Relaxed structures: Mg0.375Zn0.625O/ZnO on Cd0.125Zn0.875O(10−10)

Each layer is strained to the substrate's lattice, and an alloy is one quasirandom cell.

Bulk Mg0.375Zn0.625O, strained in its (10-10) plane (6 Mg, 16 O and 10 Zn atoms), relaxed in r2SCAN+rVV10:
32
Lattice="10.582 0 0 0 6.548 0 0 -3.274 5.5121" pbc="T T T"
O 0.637 1.627 0.945
Zn 3.975 1.619 0.927
O 5.968 1.636 0.938
Mg 9.235 1.655 0.924
O 0.647 4.916 0.942
Zn 3.975 4.921 0.928
O 5.967 4.913 0.925
Mg 9.247 4.9 0.923
Mg 1.32 -0.003 1.819
O 3.298 -0.005 1.83
Zn 6.63 -0.009 1.842
O 8.621 0.003 1.806
Zn 1.321 3.27 1.823
O 3.312 3.271 1.814
Zn 6.617 3.284 1.837
O 8.609 3.279 1.825
O 0.672 0.001 3.682
Mg 3.966 -0.015 3.675
O 5.941 0.008 3.693
Zn 9.251 0.016 3.688
O 0.649 3.27 3.696
Zn 3.962 3.276 3.686
O 5.958 3.27 3.7
Mg 9.248 3.276 3.679
Zn 1.313 -1.638 4.598
O 3.306 -1.635 4.576
Zn 6.62 -1.625 4.571
O 8.61 -1.637 4.575
Zn 1.331 1.634 4.597
O 3.324 1.622 4.569
Mg 6.611 1.631 4.577
O 8.589 1.654 4.583

A superlattice of the two layers (12 Mg, 64 O and 52 Zn atoms), relaxed in r2SCAN:
128
Lattice="10.582 0 0 0 6.548 0 0 0 22.0205" pbc="T T T"
O 0.622 1.626 0.947
Zn 3.957 1.626 0.936
O 5.949 1.632 0.949
Mg 9.224 1.645 0.927
O 0.624 4.922 0.949
Zn 3.952 4.919 0.933
O 5.945 4.914 0.945
Mg 9.226 4.905 0.93
Mg 1.306 0 1.821
O 8.611 0.002 1.814
Zn 1.299 3.273 1.822
O 3.293 3.273 1.822
Zn 6.618 3.278 1.831
O 8.607 3.274 1.825
O 3.281 6.546 1.837
Zn 6.622 6.542 1.85
O 0.672 0.004 3.683
O 5.937 0.008 3.705
Zn 9.251 0.012 3.695
O 0.638 3.27 3.697
Zn 3.967 3.277 3.688
O 5.966 3.264 3.703
Mg 9.239 3.271 3.681
Mg 3.961 6.536 3.678
Zn 1.335 1.639 4.593
O 3.329 1.624 4.572
Mg 6.612 1.628 4.587
O 8.589 1.651 4.591
Zn 1.313 4.908 4.592
O 3.309 4.915 4.576
Zn 6.625 4.919 4.573
O 8.617 4.905 4.584
Zn 3.986 1.648 6.443
O 5.98 1.638 6.446
Mg 9.254 1.625 6.441
Zn 3.986 4.895 6.437
Mg 9.243 4.927 6.444
O 0.656 1.648 6.454
O 0.646 4.901 6.456
O 5.98 4.908 6.456
O 8.63 0.004 7.348
Mg 1.333 3.275 7.326
O 3.309 3.272 7.343
O 8.636 3.274 7.322
Zn 1.333 6.547 7.323
O 3.326 6.546 7.326
Zn 6.636 0.007 7.354
Zn 6.644 3.265 7.365
Zn 3.989 0.001 9.195
Mg 9.27 0.001 9.203
O 0.697 3.276 9.188
Mg 3.984 3.266 9.184
O 5.957 3.286 9.214
Zn 9.283 3.285 9.205
O 0.665 6.547 9.2
O 5.984 6.536 9.22
Zn 1.346 1.631 10.088
O 3.334 1.643 10.076
Zn 6.635 1.648 10.085
O 8.625 1.636 10.079
Zn 1.353 4.918 10.088
O 3.342 4.898 10.075
Mg 6.632 4.901 10.102
O 8.605 4.923 10.08
Zn 3.987 1.631 11.942
Zn 9.275 1.645 11.946
Zn 3.99 4.915 11.946
O 5.977 4.91 11.949
Zn 9.281 4.906 11.939
O 0.681 1.637 11.953
O 5.974 1.638 11.956
O 0.683 4.911 11.951
Zn 1.34 0 12.841
O 3.325 -0.001 12.834
O 8.618 0 12.829
Zn 1.344 3.274 12.839
O 3.328 3.273 12.83
O 8.613 3.277 12.836
Zn 6.632 6.545 12.845
Zn 6.626 3.277 12.85
O 0.672 0 14.703
Zn 3.98 0.001 14.698
O 5.963 0 14.705
Zn 9.271 0 14.694
O 0.673 3.274 14.701
Zn 3.978 3.274 14.696
O 5.961 3.274 14.709
Zn 9.273 3.275 14.698
Zn 1.326 1.637 15.593
O 3.309 1.637 15.581
Zn 6.62 1.636 15.595
O 8.603 1.637 15.58
Zn 1.327 4.911 15.593
O 3.31 4.911 15.58
Zn 6.619 4.911 15.595
O 8.601 4.912 15.58
Zn 3.951 1.637 17.448
Zn 9.245 1.637 17.447
Zn 3.951 4.911 17.448
Zn 9.245 4.912 17.447
O 0.647 1.637 17.453
O 5.936 1.637 17.453
O 0.647 4.911 17.453
O 5.936 4.911 17.454
Zn 1.299 0 18.348
O 3.285 0 18.334
Zn 6.589 0 18.344
O 8.575 0 18.333
Zn 1.301 3.274 18.345
O 3.286 3.274 18.336
Zn 6.588 3.274 18.344
O 8.574 3.275 18.331
O 0.637 0 20.211
Zn 3.937 0 20.199
O 5.924 0 20.207
Zn 9.229 0 20.194
O 0.633 3.274 20.206
Zn 3.939 3.274 20.202
O 5.926 3.274 20.209
Zn 9.225 3.275 20.192
Zn 1.292 1.643 21.108
O 3.281 1.637 21.095
Zn 6.589 1.635 21.093
O 8.577 1.638 21.096
Zn 1.291 4.905 21.108
O 3.28 4.911 21.092
Zn 6.59 4.912 21.091
O 8.578 4.912 21.099
